Relaxed point defects in GaAlCu2O4 (C2/c)

Each is one defect in a periodic cell, named by the atoms that it adds and removes. Nearby atoms may have rearranged, and its site needn't be the most stable one. Unless it was free, the lattice is the bulk crystal's, which may come from another functional.

One interstitial Ga atom (Al12Cu24Ga13O48, charge +1), relaxed in r2SCAN:
97
Lattice="2.8558 0 -9.6427 5.923 8.7288 0.0085 5.923 -8.7288 0.0085" pbc="T T T"
Ga 5.51 -2.166 -9.308
O 9.589 -6.497 -8.991
O 9.594 -0.682 -8.99
O 9.568 5.121 -8.987
O 9.599 -3.684 -8.914
O 3.64 -0.75 -8.92
O 9.593 2.131 -8.919
Cu 5.44 2.26 -8.462
Ga 8.374 -7.982 -8.434
Al 8.427 -5.107 -8.425
Cu 11.368 -3.625 -8.386
Ga 8.418 -2.171 -8.428
Cu 11.356 -0.744 -8.439
Al 8.425 0.716 -8.425
Cu 11.374 2.096 -8.402
Ga 8.375 3.638 -8.438
Al 8.372 6.534 -8.426
Cu 5.371 -4.153 -8.153
Cu 5.376 -0.218 -8.103
O 7.223 -6.506 -7.867
O 7.253 -3.733 -7.903
O 13.133 -0.778 -7.927
O 7.219 2.14 -7.943
O 7.218 5.139 -7.866
O 7.256 -0.632 -7.835
O 8.897 -5.164 -6.566
O 8.897 0.706 -6.564
O 8.885 6.5 -6.589
O 8.892 -2.128 -6.509
O 2.961 0.776 -6.512
O 8.888 3.688 -6.51
Cu 4.745 -2.181 -6.072
Al 7.704 -6.534 -6.011
Ga 7.725 -3.65 -6.012
Cu 10.671 -2.187 -6.005
Al 7.719 -0.705 -6.012
Cu 10.665 0.726 -6.021
Ga 7.705 2.176 -6.014
Cu 4.742 3.628 -6.033
Al 7.701 5.105 -6.023
Ga 7.699 7.993 -6.02
Cu 4.723 0.789 -5.927
Cu 10.652 3.589 -5.939
O 6.519 -5.15 -5.455
O 6.521 -2.13 -5.542
O 6.517 0.694 -5.453
O 12.446 0.777 -5.521
O 6.523 3.687 -5.533
O 6.522 6.497 -5.471
O 8.175 -6.501 -4.16
O 8.171 -0.673 -4.172
O 8.175 5.139 -4.177
O 8.172 -3.691 -4.1
O 2.254 -0.776 -4.111
O 8.177 2.137 -4.09
Cu 4.046 -3.691 -3.717
Cu 4.053 -0.674 -3.667
Ga 6.993 -7.988 -3.609
Al 6.992 -5.109 -3.61
Cu 9.95 -3.637 -3.596
Ga 6.99 -2.171 -3.62
Cu 9.943 -0.723 -3.644
Al 6.996 0.719 -3.608
Cu 4.026 2.194 -3.628
Cu 9.957 2.18 -3.581
Ga 6.992 3.644 -3.611
Al 6.963 6.533 -3.635
O 5.807 -6.499 -3.051
O 5.806 -3.693 -3.138
O 11.72 -0.77 -3.132
O 5.81 -0.671 -3.067
O 5.807 2.135 -3.121
O 5.799 5.131 -3.069
O 7.453 -5.143 -1.759
Cu 3.5 -2.209 -1.8
O 7.454 0.683 -1.758
O 7.437 6.498 -1.793
O 7.48 -2.129 -1.712
O 1.528 0.771 -1.688
O 7.453 3.694 -1.682
Al 6.265 -6.526 -1.201
Ga 6.299 -3.647 -1.2
Cu 9.249 -2.184 -1.193
Al 6.29 -0.712 -1.205
Cu 3.31 0.715 -1.171
Cu 9.222 0.732 -1.223
Ga 6.267 2.167 -1.2
Cu 3.301 3.635 -1.237
Cu 9.237 3.65 -1.17
Al 6.24 5.089 -1.224
Ga 6.232 8.01 -1.224
O 5.142 -2.137 -0.761
O 10.996 0.791 -0.71
O 5.075 3.677 -0.722
O 5.089 -5.132 -0.639
O 5.088 0.674 -0.639
O 5.096 6.498 -0.643

One interstitial Ga atom (Al12Cu24Ga13O48, charge +2, atomic moments summing to 1 μB), loosely relaxed in r2SCAN:
97
Lattice="2.8558 0 -9.6427 5.923 8.7288 0.0085 5.923 -8.7288 0.0085" pbc="T T T"
Ga 5.255 -2.16 -9.406
O 9.593 -6.508 -8.988
O 9.591 -0.681 -8.988
O 9.608 5.16 -9
O 9.596 -3.684 -8.913
O 3.679 -0.793 -8.942
O 9.595 2.143 -8.916
Cu 5.441 2.245 -8.451
Ga 8.377 -7.968 -8.429
Al 8.431 -5.106 -8.421
Cu 11.37 -3.628 -8.394
Ga 8.406 -2.172 -8.429
Cu 11.36 -0.735 -8.446
Al 8.43 0.715 -8.422
Cu 11.373 2.113 -8.392
Ga 8.374 3.625 -8.431
Al 8.339 6.535 -8.422
Cu 5.414 -4.091 -8.177
Cu 5.417 -0.275 -8.125
O 7.222 -6.497 -7.864
O 7.249 -3.722 -7.908
O 13.148 -0.765 -7.943
O 7.218 2.132 -7.938
O 7.23 5.131 -7.879
O 7.251 -0.644 -7.839
O 8.9 -5.158 -6.567
O 8.899 0.7 -6.566
O 8.89 6.501 -6.598
O 8.89 -2.128 -6.512
O 2.972 0.773 -6.524
O 8.898 3.693 -6.519
Cu 4.745 -2.183 -6.063
Al 7.708 -6.529 -6.011
Ga 7.732 -3.647 -6.004
Cu 10.673 -2.187 -6.011
Al 7.723 -0.708 -6.006
Cu 10.67 0.717 -6.022
Ga 7.71 2.172 -6.012
Cu 4.748 3.638 -6.033
Cu 10.661 3.592 -5.951
Al 7.707 5.104 -6.023
Ga 7.704 7.995 -6.021
Cu 4.733 0.791 -5.946
O 6.52 -5.146 -5.455
O 6.52 -2.132 -5.539
O 6.517 0.691 -5.454
O 12.455 0.774 -5.524
O 6.534 3.69 -5.533
O 6.53 6.498 -5.481
O 8.18 -6.502 -4.162
O 8.166 -0.675 -4.168
O 8.181 5.145 -4.168
O 8.172 -3.689 -4.093
O 2.26 -0.782 -4.102
O 8.183 2.136 -4.09
Cu 4.046 -3.688 -3.697
Cu 4.054 -0.681 -3.656
Cu 9.943 -0.737 -3.659
Ga 7.002 -7.985 -3.612
Al 6.995 -5.109 -3.607
Cu 9.954 -3.626 -3.598
Ga 6.988 -2.172 -3.613
Al 6.995 0.718 -3.606
Cu 4.03 2.202 -3.631
Cu 9.962 2.165 -3.581
Ga 7 3.64 -3.611
Al 6.972 6.532 -3.647
O 5.804 -3.694 -3.13
O 11.726 -0.784 -3.142
O 5.805 -0.672 -3.061
O 5.807 2.141 -3.12
O 5.81 5.146 -3.068
O 5.811 -6.506 -3.049
O 7.456 -5.147 -1.755
O 7.45 0.686 -1.755
Cu 3.522 -2.205 -1.745
O 7.471 -2.13 -1.702
O 1.522 0.757 -1.684
O 7.453 3.7 -1.677
O 7.454 6.501 -1.737
Ga 6.173 8.03 -1.256
Al 6.271 -6.525 -1.201
Ga 6.304 -3.65 -1.197
Cu 9.24 -2.189 -1.188
Al 6.291 -0.711 -1.2
Cu 3.307 0.718 -1.164
Cu 9.213 0.738 -1.211
Ga 6.269 2.166 -1.2
Cu 3.3 3.636 -1.224
Cu 9.239 3.632 -1.168
Al 6.21 5.072 -1.243
O 5.13 -2.137 -0.746
O 10.991 0.791 -0.695
O 5.078 3.684 -0.704
O 5.092 -5.135 -0.634
O 5.086 0.677 -0.634
O 5.096 6.497 -0.646

One interstitial Al atom (Al13Cu24Ga12O48, charge +3), loosely relaxed in r2SCAN:
97
Lattice="2.8558 0 -9.6427 5.923 8.7288 0.0085 5.923 -8.7288 0.0085" pbc="T T T"
O 9.588 -6.49 -9
O 9.628 -0.655 -9.005
O 9.557 5.127 -9.005
O 9.639 -3.721 -8.931
O 3.634 -0.764 -8.941
O 9.595 2.121 -8.925
Al 7.081 -2.162 -8.84
Cu 11.49 -3.936 -8.561
Cu 11.484 -0.431 -8.63
Cu 5.439 2.159 -8.479
Ga 8.405 -7.972 -8.435
Al 8.407 -5.112 -8.44
Cu 5.332 -3.832 -8.375
Al 8.408 0.72 -8.438
Cu 11.372 2.199 -8.415
Ga 8.408 3.625 -8.436
Al 8.391 6.532 -8.442
Cu 5.328 -0.53 -8.301
O 7.173 -3.688 -7.971
O 7.213 2.109 -7.953
O 7.217 -6.477 -7.882
Ga 10.049 -2.161 -7.937
O 13.154 -0.753 -7.944
O 7.174 -0.685 -7.889
O 7.235 5.115 -7.881
O 8.864 -5.104 -6.603
O 8.865 0.644 -6.605
O 8.858 6.501 -6.592
O 2.951 0.796 -6.523
O 8.876 3.669 -6.515
O 8.904 -2.133 -6.438
Cu 4.714 -2.179 -6.06
Al 7.68 -6.53 -6.023
Ga 7.685 -3.656 -6.01
Al 7.686 -0.707 -6.007
Cu 4.719 0.748 -5.991
Cu 10.636 0.744 -6.036
Ga 7.681 2.171 -6.021
Cu 4.714 3.627 -6.041
Cu 10.647 3.623 -5.99
Al 7.693 5.095 -6.02
Ga 7.693 8.002 -6.019
Cu 10.622 -2.185 -5.639
O 6.514 -2.137 -5.575
O 6.501 -5.129 -5.479
O 6.499 0.67 -5.479
O 12.418 0.78 -5.538
O 6.496 3.683 -5.546
O 6.52 6.497 -5.448
O 8.152 -6.492 -4.18
O 8.148 -0.684 -4.167
O 8.157 5.13 -4.171
O 8.152 -3.682 -4.096
O 2.236 -0.771 -4.107
O 8.156 2.123 -4.108
Cu 4.008 -3.657 -3.664
Ga 6.97 -7.988 -3.615
Al 6.967 -5.11 -3.619
Cu 9.923 -3.663 -3.558
Ga 6.964 -2.175 -3.618
Cu 4.018 -0.711 -3.617
Cu 9.915 -0.698 -3.603
Al 6.966 0.717 -3.619
Cu 4.001 2.177 -3.647
Cu 9.935 2.183 -3.593
Ga 6.97 3.639 -3.616
Al 6.974 6.531 -3.614
O 5.784 -6.492 -3.059
O 5.782 -3.681 -3.129
O 11.698 -0.77 -3.127
O 5.787 -0.686 -3.059
O 5.779 2.123 -3.128
O 5.777 5.129 -3.065
O 7.445 -5.14 -1.765
O 7.442 0.677 -1.764
O 7.409 6.498 -1.779
O 7.424 -2.135 -1.663
O 1.52 0.775 -1.697
O 7.443 3.685 -1.689
Cu 3.29 -2.185 -1.489
Cu 9.223 0.763 -1.26
Cu 3.301 3.6 -1.26
Al 6.261 -6.533 -1.215
Ga 6.273 -3.656 -1.222
Cu 9.22 -2.181 -1.19
Al 6.264 -0.707 -1.224
Cu 3.304 0.724 -1.197
Ga 6.261 2.172 -1.212
Cu 9.228 3.636 -1.192
Al 6.241 5.096 -1.216
Ga 6.24 8 -1.215
O 5.027 -2.129 -0.758
O 10.986 0.798 -0.711
O 5.063 3.666 -0.718
O 5.081 -5.105 -0.635
O 5.078 0.646 -0.631
O 5.063 6.498 -0.649

One interstitial Al atom (Al13Cu24Ga12O48, charge +1), loosely relaxed in r2SCAN:
97
Lattice="2.8558 0 -9.6427 5.923 8.7288 0.0085 5.923 -8.7288 0.0085" pbc="T T T"
Al 4.956 -2.159 -9.523
O 9.606 -6.522 -8.99
O 3.633 -0.848 -9
O 9.621 -0.666 -8.989
O 9.566 5.212 -9.045
O 9.622 -3.695 -8.915
O 9.61 2.157 -8.918
Cu 5.46 2.208 -8.452
Ga 8.398 -7.978 -8.424
Al 8.456 -5.107 -8.414
Cu 11.372 -3.654 -8.38
Ga 8.382 -2.171 -8.438
Cu 11.368 -0.705 -8.434
Al 8.454 0.715 -8.415
Cu 11.393 2.151 -8.397
Ga 8.395 3.632 -8.426
Al 8.281 6.533 -8.426
Cu 5.463 -4.039 -8.185
Cu 5.468 -0.32 -8.149
O 7.245 -6.503 -7.858
O 7.316 -3.732 -7.881
O 13.142 -0.756 -7.927
O 7.241 2.137 -7.932
O 7.222 5.119 -7.862
O 7.319 -0.635 -7.818
O 8.931 -5.183 -6.553
O 8.885 6.501 -6.606
O 8.922 -2.127 -6.499
O 8.932 0.723 -6.549
O 2.989 0.757 -6.522
O 8.912 3.707 -6.516
Cu 4.775 -2.185 -6.147
Al 7.726 -6.534 -6.01
Ga 7.762 -3.65 -6.007
Cu 10.693 -2.179 -6.004
Al 7.749 -0.706 -6.011
Cu 10.697 0.747 -6.015
Cu 4.758 0.759 -5.964
Ga 7.727 2.175 -6.01
Cu 4.77 3.622 -6.024
Cu 10.682 3.611 -5.97
Al 7.719 5.108 -6.011
Ga 7.72 7.991 -6.009
O 6.538 -5.153 -5.457
O 6.538 -2.132 -5.549
O 6.536 0.695 -5.456
O 12.478 0.773 -5.517
O 6.552 3.691 -5.525
O 6.542 6.497 -5.467
O 8.185 -6.504 -4.156
O 8.164 -0.674 -4.17
O 8.17 -3.693 -4.095
O 2.257 -0.788 -4.083
O 8.186 2.138 -4.083
O 8.179 5.149 -4.149
Cu 4.04 -3.685 -3.676
Cu 9.937 -0.736 -3.679
Ga 7.011 -7.982 -3.604
Al 6.992 -5.11 -3.612
Cu 9.947 -3.632 -3.611
Ga 6.969 -2.175 -3.632
Cu 4.047 -0.685 -3.625
Al 6.994 0.717 -3.609
Cu 4.033 2.196 -3.634
Cu 9.963 2.173 -3.58
Ga 7.006 3.636 -3.604
Al 6.973 6.532 -3.626
O 11.712 -0.78 -3.164
O 5.809 -6.506 -3.052
O 5.803 -3.701 -3.136
O 5.806 -0.666 -3.065
O 5.807 2.14 -3.123
O 5.796 5.141 -3.082
O 7.45 -5.151 -1.762
O 7.446 0.689 -1.761
Cu 3.558 -2.212 -1.708
O 7.466 -2.126 -1.739
O 1.493 0.748 -1.683
O 7.426 3.709 -1.674
O 7.37 6.508 -1.687
Al 6.139 5.06 -1.261
Ga 6.083 8.045 -1.282
Al 6.264 -6.52 -1.201
Ga 6.306 -3.646 -1.193
Cu 9.199 -2.191 -1.208
Al 6.298 -0.712 -1.194
Cu 9.195 0.77 -1.198
Ga 6.259 2.16 -1.2
Cu 3.283 3.608 -1.215
Cu 3.282 0.637 -1.116
Cu 9.221 3.718 -1.12
O 5.192 -2.136 -0.727
O 10.967 0.815 -0.687
O 5.056 3.665 -0.698
O 5.018 6.489 -0.658
O 5.098 -5.132 -0.626
O 5.092 0.677 -0.627

One interstitial Al atom (Al13Cu24Ga12O48, charge +2, atomic moments summing to 1 μB), loosely relaxed in r2SCAN:
97
Lattice="2.8558 0 -9.6427 5.923 8.7288 0.0085 5.923 -8.7288 0.0085" pbc="T T T"
O 9.579 -6.467 -9.001
O 9.525 -0.747 -8.982
O 9.556 5.137 -9.009
O 9.532 -3.608 -8.912
O 3.639 -0.771 -8.944
O 9.582 2.105 -8.927
Cu 11.479 -4.137 -8.714
Cu 11.431 -0.297 -8.697
Cu 5.401 -3.62 -8.492
Al 8.172 -2.166 -8.518
Cu 5.424 2.102 -8.479
Ga 8.417 -7.97 -8.434
Al 8.367 -5.089 -8.444
Cu 5.41 -0.741 -8.433
Al 8.37 0.704 -8.444
Cu 11.356 2.242 -8.42
Ga 8.424 3.629 -8.43
Al 8.373 6.536 -8.449
O 7.19 -3.635 -7.993
O 13.133 -0.729 -7.964
O 7.201 2.112 -7.957
O 7.203 -6.474 -7.888
O 7.195 -0.724 -7.918
O 7.215 5.1 -7.9
Ga 10.723 -2.233 -7.73
O 8.845 -5.11 -6.604
O 8.841 -2.138 -6.603
O 8.845 0.656 -6.603
O 8.817 6.501 -6.597
O 2.93 0.794 -6.522
O 8.852 3.672 -6.51
Cu 4.686 -2.182 -6.073
Cu 4.694 3.643 -6.058
Al 7.667 -6.527 -6.031
Ga 7.636 -3.652 -6.045
Al 7.648 -0.708 -6.047
Cu 4.705 0.719 -6.007
Cu 10.617 0.735 -6.05
Ga 7.664 2.169 -6.027
Cu 10.628 3.648 -5.996
Al 7.661 5.096 -6.024
Ga 7.661 8.003 -6.025
O 6.485 -2.133 -5.563
O 6.482 -5.134 -5.483
Cu 10.499 -2.18 -5.473
O 6.482 0.672 -5.484
O 12.397 0.783 -5.539
O 6.472 3.684 -5.547
O 6.482 6.502 -5.427
O 8.137 -6.488 -4.182
O 8.143 -0.69 -4.192
O 8.134 5.129 -4.173
O 8.144 -3.678 -4.119
O 2.212 -0.767 -4.11
O 8.137 2.122 -4.108
Cu 3.987 -3.64 -3.661
Cu 3.989 2.163 -3.653
Ga 6.955 -7.985 -3.616
Al 6.95 -5.103 -3.63
Ga 6.948 -2.174 -3.63
Cu 3.995 -0.734 -3.61
Cu 9.895 -0.67 -3.584
Al 6.949 0.709 -3.629
Cu 9.918 2.198 -3.596
Ga 6.953 3.641 -3.617
Al 6.976 6.533 -3.599
Cu 9.902 -3.678 -3.541
O 5.771 -6.487 -3.063
O 5.769 -3.682 -3.144
O 11.682 -0.766 -3.115
O 5.772 -0.687 -3.068
O 5.769 2.121 -3.134
O 5.761 5.132 -3.055
O 7.43 -5.126 -1.769
O 7.431 0.666 -1.764
O 7.405 6.499 -1.763
O 7.414 -2.136 -1.689
O 1.505 0.785 -1.7
O 7.423 3.681 -1.693
Cu 3.255 -2.182 -1.253
Cu 9.215 0.781 -1.27
Cu 3.297 3.572 -1.292
Al 6.246 -6.524 -1.218
Ga 6.218 -3.637 -1.235
Cu 9.193 -2.186 -1.177
Al 6.223 -0.724 -1.227
Cu 3.291 0.71 -1.201
Ga 6.247 2.166 -1.214
Cu 9.209 3.66 -1.191
Al 6.233 5.101 -1.209
Ga 6.235 8 -1.206
O 5.026 -2.131 -0.694
O 5.07 0.666 -0.65
O 10.981 0.8 -0.712
O 5.055 3.666 -0.719
O 5.04 6.499 -0.65
O 5.069 -5.12 -0.65

O in place of one Cu atom (Al12Cu23Ga12O49, charge -1), loosely relaxed in r2SCAN:
96
Lattice="2.8558 0 -9.6427 5.923 8.7288 0.0085 5.923 -8.7288 0.0085" pbc="T T T"
O 9.597 -6.491 -8.987
O 9.596 -0.676 -8.992
O 9.6 5.139 -8.991
O 9.602 -3.682 -8.92
O 3.677 -0.783 -8.926
O 9.597 2.133 -8.921
Cu 11.37 -0.749 -8.46
Ga 8.426 -7.991 -8.391
Al 8.418 -5.105 -8.428
Cu 11.382 -3.655 -8.389
Cu 5.454 -3.613 -8.445
Ga 8.417 -2.171 -8.434
Cu 5.448 -0.704 -8.371
Al 8.413 0.716 -8.431
Cu 5.44 2.161 -8.409
Cu 11.376 2.208 -8.418
Ga 8.416 3.649 -8.432
Al 8.418 6.536 -8.429
O 13.139 -0.81 -7.957
O 7.211 -6.458 -7.894
O 7.241 -3.673 -7.943
O 7.245 -0.676 -7.867
O 7.243 2.132 -7.936
O 7.241 5.131 -7.871
O 8.888 -5.14 -6.583
O 8.891 0.678 -6.579
O 8.893 6.495 -6.583
O 8.906 -2.135 -6.509
O 2.869 0.782 -6.546
O 8.905 3.697 -6.508
Cu 4.751 -2.153 -6.055
Cu 4.75 3.567 -6.053
Al 7.714 -6.555 -6.031
Ga 7.721 -3.656 -6.019
Cu 10.689 -2.189 -5.997
Al 7.727 -0.734 -6.033
Cu 10.653 0.722 -6.019
Ga 7.732 2.197 -6.026
Cu 10.689 3.665 -5.995
Al 7.713 5.12 -6.02
Ga 7.741 8.023 -6.026
O 5.134 0.748 -5.897
O 6.536 -5.138 -5.457
O 6.54 -2.126 -5.534
O 12.408 0.783 -5.491
O 6.539 3.687 -5.532
O 6.54 6.51 -5.46
O 6.589 0.686 -5.443
O 8.174 -6.498 -4.166
O 8.183 -0.667 -4.172
O 8.18 5.143 -4.167
O 8.183 -3.682 -4.093
O 2.254 -0.773 -4.095
O 8.189 2.131 -4.092
Cu 4.047 2.148 -3.69
Ga 6.997 -7.989 -3.606
Al 7.006 -5.11 -3.609
Cu 4.039 -3.615 -3.648
Cu 9.97 -3.648 -3.592
Ga 6.995 -2.168 -3.615
Cu 4.044 -0.7 -3.61
Cu 9.958 -0.718 -3.627
Al 7.005 0.718 -3.579
Cu 9.967 2.187 -3.575
Ga 6.996 3.65 -3.613
Al 7.002 6.543 -3.61
O 5.82 -3.683 -3.125
O 11.733 -0.777 -3.101
O 5.824 -0.671 -3.052
O 5.825 2.129 -3.124
O 5.821 5.142 -3.054
O 5.815 -6.492 -3.037
O 7.463 -5.136 -1.755
O 7.461 6.499 -1.756
O 7.465 -2.127 -1.688
O 7.468 0.681 -1.743
O 1.535 0.781 -1.689
O 7.464 3.688 -1.686
Al 6.282 -6.531 -1.185
Ga 6.284 -3.647 -1.2
Cu 3.317 -2.166 -1.231
Cu 9.247 -2.191 -1.177
Al 6.277 -0.712 -1.2
Cu 3.319 0.723 -1.18
Cu 9.244 0.725 -1.199
Ga 6.272 2.177 -1.201
Cu 3.319 3.624 -1.231
Cu 9.246 3.641 -1.173
Al 6.284 5.111 -1.2
Ga 6.281 7.996 -1.186
O 5.102 -2.129 -0.716
O 11.022 0.78 -0.688
O 5.101 3.69 -0.715
O 5.099 -5.13 -0.643
O 5.098 0.68 -0.642
O 5.098 6.492 -0.644

O in place of one Cu atom (Al12Cu23Ga12O49, charge -3), loosely relaxed in r2SCAN:
96
Lattice="2.8558 0 -9.6427 5.923 8.7288 0.0085 5.923 -8.7288 0.0085" pbc="T T T"
O 9.586 -6.525 -8.981
O 9.591 -0.712 -8.998
O 9.584 5.111 -8.986
O 9.574 -3.699 -8.928
O 3.647 -0.831 -8.937
O 9.627 2.103 -8.892
Cu 5.428 -3.621 -8.47
Cu 11.352 -0.802 -8.451
Ga 8.34 -8.035 -8.426
Al 8.37 -5.126 -8.43
Cu 11.359 -3.704 -8.352
Ga 8.407 -2.193 -8.425
Cu 5.435 -0.72 -8.358
Al 8.433 0.681 -8.42
Cu 5.443 2.138 -8.436
Ga 8.424 3.611 -8.416
Al 8.396 6.494 -8.416
Cu 11.407 2.158 -8.328
O 7.19 -3.672 -7.972
O 7.27 -6.522 -7.888
O 13.11 -0.866 -7.937
O 7.256 -0.694 -7.865
O 7.249 2.097 -7.932
O 7.246 5.083 -7.865
O 8.874 -4.999 -6.661
O 2.975 0.558 -6.626
O 8.94 0.656 -6.58
O 8.879 6.435 -6.579
O 8.881 -2.151 -6.506
O 8.929 3.637 -6.505
Cu 4.83 0.517 -6.164
Cu 4.805 3.802 -6.156
Cu 4.75 -2.153 -6.12
Ga 7.642 -3.673 -6.012
Cu 10.671 -2.307 -6.005
Al 7.744 -0.742 -6.005
Cu 10.732 0.748 -6.044
Ga 7.709 2.13 -6.003
Cu 10.718 3.576 -5.988
Al 7.737 5.066 -6.003
Ga 7.689 7.949 -5.958
Al 8.364 -6.579 -5.794
O 6.518 -2.144 -5.538
O 6.594 0.614 -5.474
O 12.493 0.752 -5.491
O 6.595 3.679 -5.539
O 6.524 6.427 -5.45
O 6.536 -5.124 -5.403
O 4.211 2.156 -5.283
O 8.196 -0.719 -4.158
O 8.146 -3.685 -4.059
O 2.216 -0.82 -4.081
O 8.154 2.09 -4.076
O 8.18 5.099 -4.139
O 8.089 -6.507 -3.949
Ga 6.997 -8.056 -3.6
Al 6.934 -5.131 -3.585
Cu 4.011 -3.721 -3.604
Cu 9.934 -3.655 -3.554
Ga 6.931 -2.168 -3.599
Cu 9.944 -0.793 -3.597
Al 6.939 0.657 -3.599
Ga 6.959 3.609 -3.61
Al 7.028 6.523 -3.598
Cu 9.918 2.143 -3.535
Cu 3.974 2.214 -3.342
O 5.777 -3.711 -3.09
O 11.704 -0.831 -3.064
O 5.752 -6.539 -2.997
O 5.836 -0.706 -3.034
O 5.839 2.11 -3.033
O 5.807 5.111 -3.04
O 7.416 -5.155 -1.716
O 7.448 -2.173 -1.658
O 7.472 0.646 -1.722
O 7.46 3.678 -1.665
O 7.447 6.457 -1.729
O 1.509 0.739 -1.648
Al 6.266 -6.566 -1.176
Ga 6.268 -3.666 -1.183
Cu 3.282 -2.22 -1.159
Al 6.24 -0.738 -1.234
Cu 9.231 0.685 -1.202
Ga 6.308 2.138 -1.167
Cu 3.306 3.555 -1.233
Cu 9.235 3.632 -1.168
Al 6.261 5.073 -1.192
Ga 6.274 7.952 -1.178
Cu 9.222 -2.245 -1.148
Cu 3.307 0.791 -1.145
O 5.071 -2.151 -0.705
O 10.998 0.737 -0.69
O 5.102 3.651 -0.683
O 5.075 -5.163 -0.63
O 5.097 0.663 -0.611
O 5.076 6.447 -0.631

O in place of one Cu atom (Al12Cu23Ga12O49, charge -2, atomic moments summing to 1 μB), loosely relaxed in r2SCAN:
96
Lattice="2.8558 0 -9.6427 5.923 8.7288 0.0085 5.923 -8.7288 0.0085" pbc="T T T"
O 9.595 -6.528 -8.981
O 9.588 -0.707 -8.997
O 9.589 5.109 -8.988
O 9.579 -3.703 -8.916
O 3.661 -0.834 -8.938
O 9.627 2.107 -8.895
Cu 5.436 -3.646 -8.472
Cu 11.354 -0.794 -8.45
Cu 5.453 2.151 -8.452
Ga 8.345 -8.039 -8.44
Al 8.383 -5.131 -8.42
Ga 8.408 -2.193 -8.426
Cu 5.447 -0.74 -8.384
Al 8.437 0.684 -8.418
Ga 8.428 3.614 -8.416
Al 8.4 6.491 -8.418
Cu 11.359 -3.704 -8.341
Cu 11.41 2.158 -8.337
O 7.2 -3.681 -7.961
O 7.273 -6.528 -7.867
O 13.118 -0.863 -7.935
O 7.247 -0.69 -7.86
O 7.249 2.099 -7.931
O 7.244 5.083 -7.863
O 8.876 -5.043 -6.635
O 2.988 0.568 -6.647
O 8.947 0.656 -6.575
O 8.891 6.435 -6.579
O 8.881 -2.154 -6.505
O 8.931 3.641 -6.501
Cu 4.814 0.533 -6.167
Cu 4.754 -2.211 -6.102
Cu 10.754 0.767 -6.052
Cu 4.783 3.734 -6.114
Ga 7.661 -3.675 -6.01
Cu 10.669 -2.299 -6.001
Al 7.747 -0.739 -6.002
Ga 7.724 2.132 -6.002
Cu 10.722 3.569 -5.985
Al 7.729 5.064 -6.005
Ga 7.706 7.944 -5.965
Al 8.178 -6.6 -5.834
O 6.515 -2.145 -5.54
O 6.577 0.623 -5.483
O 12.54 0.799 -5.508
O 6.58 3.67 -5.538
O 6.522 6.435 -5.459
O 6.555 -5.149 -5.413
O 4.167 2.039 -5.227
O 8.188 -0.71 -4.163
O 8.147 -3.676 -4.06
O 2.218 -0.811 -4.092
O 8.151 2.089 -4.075
O 8.178 5.102 -4.146
O 8.096 -6.486 -3.944
Ga 7.007 -8.052 -3.59
Al 6.935 -5.119 -3.578
Cu 4.01 -3.722 -3.605
Ga 6.927 -2.162 -3.596
Cu 9.939 -0.772 -3.601
Al 6.935 0.661 -3.597
Ga 6.967 3.616 -3.609
Al 7.027 6.529 -3.605
Cu 9.934 -3.617 -3.549
Cu 9.921 2.14 -3.534
Cu 3.963 2.223 -3.362
O 5.777 -3.711 -3.091
O 11.705 -0.817 -3.076
O 5.761 -6.538 -3
O 5.829 -0.701 -3.036
O 5.822 2.121 -3.043
O 5.805 5.119 -3.045
O 7.428 -5.15 -1.711
O 7.448 -2.17 -1.656
O 7.468 0.656 -1.724
O 7.461 3.68 -1.669
O 7.448 6.463 -1.738
O 1.525 0.743 -1.645
Al 6.269 -6.562 -1.176
Ga 6.268 -3.662 -1.177
Cu 3.285 -2.231 -1.174
Al 6.24 -0.736 -1.234
Cu 9.231 0.692 -1.204
Ga 6.314 2.145 -1.169
Cu 3.304 3.593 -1.21
Cu 9.238 3.629 -1.165
Al 6.263 5.077 -1.196
Ga 6.274 7.953 -1.185
Cu 9.224 -2.224 -1.147
Cu 3.306 0.757 -1.122
O 5.069 -2.151 -0.702
O 11.004 0.738 -0.694
O 5.096 3.652 -0.691
O 5.08 -5.164 -0.624
O 5.092 0.67 -0.615
O 5.079 6.453 -0.631
